Relaxed structures: P63/mmc Hf(0001) on P63/mmc Ta2AlC(0001)

1 cell of Hf(0001) on 1 of Ta2AlC(0001), with [2-1-10] along [11-20]; the film is strained by −3.6% and −3.6% in the plane and +1.4% along its normal. The learned potential PET-MAD placed the film on the substrate, for up to three pairs of terminations. DFT then relaxed up to 6 Å on each side of the interface, with the rest of the substrate held and the rest of the film rigid, and the same atoms of each slab alone.

The interface (Al2C2Hf5Ta4), relaxed in r2SCAN+rVV10:
13
Lattice="3.0678 0 0 -1.5339 2.6568 0 0 0 38.4" pbc="T T F"
Al 0 1.766 6.978
Ta 1.533 0.887 9.203
C 0.001 0 10.456
Ta 0 1.771 11.724
Al 1.534 0.886 13.942
Ta 0.018 1.76 16.164
C -1.5 2.637 17.434
Ta 1.589 0.853 18.682
Hf -0.207 1.889 21.246
Hf 2.868 0.113 23.814
Hf -0.138 1.848 26.415
Hf 2.928 0.074 29.005
Hf -0.143 1.846 31.477

The strained slab of P63/mmc Hf(0001) alone (Hf5), relaxed in r2SCAN+rVV10:
5
Lattice="3.0678 0 0 -1.5339 2.6568 0 0 0 24" pbc="T T F"
Hf -0.036 1.788 6.944
Hf 3.041 0.01 9.361
Hf -0.012 1.775 11.997
Hf 3.054 0.001 14.587
Hf -0.017 1.773 17.059

The interface (Al2C2Hf5Ta4), relaxed in r2SCAN+rVV10:
13
Lattice="3.0678 0 0 -1.5339 2.6568 0 0 0 38.4" pbc="T T F"
Ta 0.004 1.773 7.067
C 0.005 0 8.348
Ta 1.538 0.886 9.609
Al 0 1.771 11.816
Ta 1.55 0.877 14.046
C -1.529 2.655 15.308
Ta -0.003 1.774 16.557
Al 1.535 0.885 18.797
Hf -0.001 1.772 21.182
Hf 3.056 0.007 23.701
Hf 0.001 1.771 26.312
Hf 1.532 2.654 28.903
Hf -0.005 1.769 31.375
